Relaxed surfaces of Ta2B2Si (Pmmn)

Miller indices refer to the conventional cell with roughly a = 3.3 Å, b = 3.1 Å, c = 11.1 Å. A slab's termination, or an adsorbate's site, needn't be the most stable one. Unless it was free, the lattice is the bulk crystal's, which may come from another functional.

A (001) slab (4 B, 2 Si and 4 Ta atoms), relaxed in r2SCAN:
10
Lattice="3.1571 0 0 0 3.2743 0 0 0 24.6963" pbc="T T F"
Si 0.789 2.456 7.531
Ta 2.368 0.819 8.903
B 0.789 2.456 9.695
B 2.368 2.456 10.7
Ta 0.789 0.819 11.44
Ta 2.368 2.456 13.256
B 0.789 0.819 13.996
B 2.368 0.819 15.001
Ta 0.789 2.456 15.793
Si 2.368 0.819 17.165

A (001) slab (16 B, 8 Si and 16 Ta atoms), relaxed in r2SCAN with the first 16 atoms held:
40
Lattice="6.5486 0 0 -3.2743 6.3142 0 0 0 25.973" pbc="T T F"
B -0.819 2.368 11.004
B 2.456 2.368 11.004
B -0.819 5.525 11.004
B 2.456 5.525 11.004
B 2.456 0.789 11.965
B 5.73 0.789 11.965
B -0.819 3.946 11.965
B 2.456 3.946 11.965
Ta 0.819 2.368 12.714
Ta 4.093 2.368 12.714
Ta -2.456 5.525 12.714
Ta 0.819 5.525 12.714
Ta 2.456 0.789 14.536
Ta 5.73 0.789 14.536
Ta -0.819 3.946 14.536
Ta 2.456 3.946 14.536
Si 4.093 3.946 7.515
Si -0.894 2.455 8.716
Si 2.531 2.455 8.716
Si -0.894 5.438 8.716
Si 2.531 5.438 8.716
Ta 0.819 3.946 10.135
Ta 0.819 0.8 10.169
Ta 4.093 0.779 10.169
Ta 4.093 3.946 10.268
B 0.819 2.365 15.271
B 4.093 2.368 15.285
B -2.456 5.525 15.285
B 0.819 5.528 15.271
B 0.819 0.801 16.27
B 4.093 0.777 16.27
B 0.819 3.946 16.266
B 4.093 3.946 16.302
Ta -0.815 2.372 17.071
Ta 2.452 2.372 17.071
Ta -0.815 5.521 17.071
Ta 2.452 5.521 17.071
Si 0.819 0.696 18.424
Si 4.093 0.882 18.424
Si 0.819 3.946 18.409
